Relaxed structures: F-43m ZnS(110) on Pna21 ZnGeN2(010)

3 cells of ZnS(110) on 2 of ZnGeN2(010), with [001] along [001]; the film is strained by −3.5% and −4.5% in the plane and +3.3% along its normal. The learned potential PET-MAD placed the film on the substrate, for up to three pairs of terminations. DFT then relaxed up to 6 Å on each side of the interface, with the rest of the substrate held and the rest of the film rigid, and the same atoms of each slab alone.

The interface (24 Ge, 48 N, 30 S and 54 Zn atoms), relaxed in r2SCAN+rVV10:
156
Lattice="5.1819 0 0 0 10.8784 0 0 0 51.2" pbc="T T F"
N 0.705 3.039 6.772
N 0.705 8.478 6.772
N 3.161 4.91 7.024
N 3.161 10.349 7.024
Zn 5.066 4.74 7.091
Zn 5.066 10.179 7.091
Ge 2.374 3.295 7.18
Ge 2.374 8.735 7.18
N 3.169 2.18 8.396
N 3.169 7.619 8.396
Ge 2.58 0.425 8.501
Zn 5.179 2.222 8.451
Ge 2.58 5.865 8.501
Zn 5.179 7.662 8.451
N 0.723 0.347 8.606
N 0.723 5.786 8.606
N 3.314 5.092 10.03
N 3.314 10.531 10.03
Ge 5.177 5.018 10.137
Ge 5.177 10.457 10.137
N 0.551 3.241 10.21
Zn 2.585 3.19 10.158
Zn 2.585 8.63 10.158
N 0.551 8.68 10.21
N 0.561 0.53 11.628
N 0.561 5.97 11.628
Zn 2.595 0.453 11.732
Ge 0 2.301 11.725
Zn 2.595 5.892 11.732
Ge 0 7.741 11.725
N 3.322 2.36 11.82
N 3.322 7.799 11.82
N 0.731 3.08 13.238
N 0.731 8.519 13.238
Ge 2.591 3.138 13.333
Zn 0.004 4.986 13.326
Ge 2.591 8.577 13.333
Zn 0.004 10.426 13.326
N 3.152 4.909 13.43
N 3.152 10.348 13.43
N 3.152 2.189 14.838
N 3.152 7.628 14.838
Ge 2.591 0.418 14.935
Zn 0.004 2.267 14.942
Ge 2.591 5.857 14.935
Zn 0.004 7.706 14.942
N 0.731 0.36 15.03
N 0.731 5.799 15.03
N 3.322 5.079 16.448
N 3.322 10.518 16.448
Zn 2.595 3.172 16.536
Ge 0 5.021 16.543
Zn 2.595 8.612 16.536
Ge 0 10.46 16.543
N 0.561 3.25 16.64
N 0.561 8.689 16.64
N 0.561 0.53 18.048
N 0.561 5.97 18.048
Ge 0 2.301 18.145
Ge 0 7.741 18.145
Zn 2.595 0.453 18.152
N 3.322 2.36 18.24
Zn 2.595 5.892 18.152
N 3.322 7.799 18.24
N 0.731 3.08 19.658
Zn 0.003 4.974 19.714
N 0.731 8.519 19.658
Zn 5.174 10.415 19.716
Ge 2.591 3.127 19.766
N 3.159 4.9 19.829
Ge 2.591 8.585 19.757
N 3.151 10.35 19.833
Ge 2.568 0.425 21.328
N 3.136 2.202 21.288
Ge 2.59 5.868 21.301
N 3.155 7.643 21.276
N 0.715 0.336 21.378
Zn 5.181 2.245 21.361
N 0.732 5.823 21.378
Zn 0.015 7.73 21.382
N 3.325 5.096 22.831
N 3.305 10.514 22.833
Ge 0.003 5.02 22.869
Ge 5.16 10.502 22.936
Zn 2.624 8.666 23.027
Zn 2.572 3.185 23.084
N 0.551 3.288 23.05
N 0.599 8.734 23.134
N 0.548 0.648 24.271
N 0.626 5.998 24.296
Zn 2.611 6.231 24.257
Zn 2.475 0.555 24.417
Ge 5.077 2.285 24.492
Ge 0.003 7.741 24.587
N 3.306 2.355 24.751
N 3.398 7.914 24.789
Zn 0.759 5.333 26.151
S 0.827 3.198 26.516
Zn 2.901 8.75 26.539
Zn 2.823 1.986 26.654
S 0.94 7.489 26.744
S 1.771 10.729 26.756
S 3.701 5.318 28.41
Zn 0.207 10.735 28.442
S 3.91 1.657 28.637
S 3.887 8.986 28.641
Zn 5.078 3.563 28.783
Zn 5.033 7.084 28.874
Zn 2.715 5.315 30.503
Zn 2.642 1.654 30.558
S 1.303 3.521 30.564
S 1.316 7.123 30.593
Zn 2.63 9.009 30.56
S 1.22 10.774 30.553
S 3.86 1.699 32.518
Zn 0.055 3.512 32.519
S 3.86 5.325 32.518
Zn 0.055 7.138 32.519
S 3.86 8.951 32.518
Zn 0.055 10.764 32.519
Zn 2.646 1.699 34.479
S 1.269 3.512 34.479
Zn 2.646 5.325 34.479
S 1.269 7.138 34.479
Zn 2.646 8.951 34.479
S 1.269 10.764 34.479
S 3.86 1.699 36.44
Zn 0.055 3.512 36.44
S 3.86 5.325 36.44
Zn 0.055 7.138 36.44
S 3.86 8.951 36.44
Zn 0.055 10.764 36.44
Zn 2.646 1.699 38.401
S 1.269 3.512 38.4
Zn 2.646 5.325 38.401
S 1.269 7.138 38.4
Zn 2.646 8.951 38.401
S 1.269 10.764 38.4
Zn 0.037 3.518 40.324
Zn 0.037 7.144 40.324
Zn 0.037 10.77 40.324
S 3.836 1.704 40.386
S 3.836 5.33 40.386
S 3.836 8.957 40.386
S 1.279 3.521 42.27
S 1.279 7.147 42.27
S 1.279 10.773 42.27
Zn 2.668 1.707 42.42
Zn 2.668 5.333 42.42
Zn 2.668 8.96 42.42
Zn 4.858 3.522 43.84
Zn 4.858 7.148 43.84
Zn 4.858 10.774 43.84
S 3.743 1.708 44.449
S 3.743 5.334 44.449
S 3.743 8.96 44.449

The strained slab of F-43m ZnS(110) alone (30 S and 30 Zn atoms), relaxed in r2SCAN+rVV10:
60
Lattice="5.1819 0 0 0 10.8784 0 0 0 32" pbc="T T F"
S 1.148 3.515 6.995
S 1.148 7.142 6.995
S 1.148 10.768 6.995
Zn 2.275 1.703 7.604
Zn 2.275 5.329 7.604
Zn 2.275 8.955 7.604
Zn 0.082 3.515 9.035
Zn 0.082 7.141 9.035
Zn 0.082 10.767 9.035
S 3.87 1.702 9.185
S 3.87 5.328 9.184
S 3.87 8.954 9.185
Zn 2.634 1.7 11.133
S 1.246 3.513 11.073
Zn 2.634 5.326 11.133
S 1.246 7.139 11.073
Zn 2.634 8.952 11.133
S 1.246 10.765 11.073
S 3.866 1.698 13.062
Zn 0.062 3.511 13.062
S 3.866 5.324 13.062
Zn 0.062 7.137 13.062
S 3.866 8.95 13.062
Zn 0.062 10.763 13.062
Zn 2.652 1.698 15.023
S 1.276 3.511 15.023
Zn 2.652 5.324 15.023
S 1.276 7.137 15.023
Zn 2.652 8.95 15.023
S 1.276 10.763 15.023
S 3.866 1.698 16.984
Zn 0.062 3.511 16.984
S 3.866 5.324 16.984
Zn 0.062 7.137 16.984
S 3.866 8.95 16.984
Zn 0.062 10.763 16.984
Zn 2.652 1.698 18.944
S 1.276 3.511 18.944
Zn 2.652 5.324 18.944
S 1.276 7.137 18.944
Zn 2.652 8.95 18.944
S 1.276 10.763 18.944
S 3.842 1.703 20.93
Zn 0.044 3.517 20.868
S 3.842 5.33 20.93
Zn 0.044 7.143 20.868
S 3.842 8.956 20.93
Zn 0.044 10.769 20.868
S 1.285 3.52 22.814
S 1.285 7.146 22.814
S 1.285 10.772 22.814
Zn 2.675 1.706 22.964
Zn 2.675 5.332 22.964
Zn 2.675 8.959 22.964
Zn 4.864 3.521 24.384
Zn 4.864 7.147 24.384
Zn 4.864 10.773 24.384
S 3.75 1.707 24.993
S 3.75 5.333 24.993
S 3.75 8.959 24.993

The interface (24 Ge, 48 N, 30 S and 54 Zn atoms), relaxed in r2SCAN+rVV10:
156
Lattice="5.1819 0 0 0 10.8784 0 0 0 51.2" pbc="T T F"
N 3.163 2.27 6.718
N 3.163 7.709 6.718
N 0.75 0.405 7
Zn 5.032 2.155 7.024
N 0.75 5.844 7
Zn 5.032 7.594 7.024
Ge 2.498 0.713 7.164
Ge 2.498 6.152 7.164
Zn 2.579 3.211 8.414
N 3.332 5.062 8.372
Zn 2.579 8.65 8.414
N 3.332 10.502 8.372
Ge 0.012 5.018 8.469
Ge 0.012 10.457 8.469
N 0.553 3.254 8.575
N 0.553 8.693 8.575
N 0.553 0.531 9.994
N 0.553 5.97 9.994
Zn 2.589 0.462 10.133
Ge 5.174 2.307 10.093
Zn 2.589 5.901 10.133
Ge 5.174 7.746 10.093
N 3.313 2.367 10.171
N 3.313 7.807 10.171
N 0.731 3.08 11.598
N 0.731 8.519 11.598
Ge 2.591 3.138 11.693
Zn 0.004 4.986 11.685
Ge 2.591 8.577 11.693
Zn 0.004 10.426 11.685
N 3.152 4.909 11.789
N 3.152 10.348 11.789
N 3.152 2.189 13.198
N 3.152 7.628 13.198
Ge 2.591 0.418 13.294
Zn 0.004 2.267 13.302
Ge 2.591 5.857 13.294
Zn 0.004 7.706 13.302
N 0.731 0.36 13.39
N 0.731 5.799 13.39
N 3.322 5.079 14.807
N 3.322 10.518 14.807
Zn 2.595 3.172 14.895
Ge 0 5.021 14.903
Zn 2.595 8.612 14.895
Ge 0 10.46 14.903
N 0.561 3.25 14.999
N 0.561 8.689 14.999
N 0.561 0.53 16.408
N 0.561 5.97 16.408
Zn 2.595 0.453 16.512
Ge 0 2.301 16.504
Zn 2.595 5.892 16.512
Ge 0 7.741 16.504
N 3.322 2.36 16.599
N 3.322 7.799 16.599
N 0.731 3.08 18.017
N 0.731 8.519 18.017
Ge 2.591 3.138 18.113
Zn 0.004 4.986 18.105
Ge 2.591 8.577 18.113
Zn 0.004 10.426 18.105
N 3.152 4.909 18.209
N 3.152 10.348 18.209
N 3.152 2.189 19.618
N 3.152 7.628 19.618
Ge 2.592 0.422 19.719
Zn 5.174 2.258 19.686
Ge 2.59 5.851 19.731
Zn 0.001 7.697 19.692
N 0.734 0.366 19.811
N 0.73 5.803 19.805
N 3.329 10.53 21.247
N 0.522 3.235 21.337
Zn 2.559 3.188 21.307
Ge 0 5.014 21.317
N 3.315 5.095 21.264
Zn 2.611 8.625 21.262
N 0.583 8.708 21.337
Ge 0.015 10.479 21.335
N 0.599 5.983 22.806
Ge 0.09 7.742 22.847
N 0.565 0.555 22.859
Ge 5.143 2.334 22.889
Zn 2.59 0.514 22.957
N 3.283 2.352 23.042
N 3.414 7.8 23.007
Zn 2.62 5.9 23.06
N 0.665 3.272 24.22
N 0.862 8.604 24.241
Ge 2.604 8.875 24.213
Ge 2.435 3.274 24.416
Zn 5.119 5.046 24.513
Zn 0.054 10.37 24.569
N 3.194 4.896 24.731
N 3.291 10.454 24.722
Zn 2.868 0.408 26.517
S 0.989 6.176 26.61
S 2.003 2.53 26.703
Zn 2.827 4.817 26.697
S 1.008 10.017 26.866
Zn 2.048 8.067 27.123
Zn 0.262 2.556 28.363
S 3.934 0.816 28.619
S 3.991 4.377 28.625
S 3.776 8.025 28.641
Zn 0.056 6.232 28.712
Zn 5.161 9.859 28.886
S 1.267 2.606 30.534
Zn 2.71 0.854 30.573
Zn 2.722 4.356 30.567
S 1.326 6.198 30.613
Zn 2.675 8.013 30.656
S 1.36 9.861 30.671
S 3.91 0.782 32.564
Zn 0.105 2.595 32.564
S 3.91 4.408 32.564
Zn 0.105 6.222 32.564
S 3.91 8.034 32.564
Zn 0.105 9.848 32.564
Zn 2.696 0.782 34.525
S 1.319 2.595 34.525
Zn 2.696 4.408 34.525
S 1.319 6.221 34.525
Zn 2.696 8.034 34.525
S 1.319 9.848 34.525
S 3.91 0.782 36.486
Zn 0.105 2.595 36.486
S 3.91 4.408 36.486
Zn 0.105 6.222 36.486
S 3.91 8.034 36.486
Zn 0.105 9.848 36.486
Zn 2.696 0.782 38.446
S 1.319 2.595 38.446
Zn 2.696 4.408 38.446
S 1.319 6.221 38.446
Zn 2.696 8.034 38.446
S 1.319 9.848 38.446
S 3.886 0.788 40.432
Zn 0.088 2.601 40.37
S 3.886 4.414 40.432
Zn 0.088 6.227 40.37
S 3.886 8.04 40.432
Zn 0.088 9.853 40.37
S 1.329 2.604 42.316
S 1.329 6.23 42.316
S 1.329 9.856 42.316
Zn 2.719 0.791 42.466
Zn 2.719 4.417 42.466
Zn 2.719 8.043 42.466
Zn 4.908 2.605 43.886
Zn 4.908 6.231 43.886
Zn 4.908 9.857 43.886
S 3.794 0.791 44.495
S 3.794 4.417 44.495
S 3.794 8.043 44.495
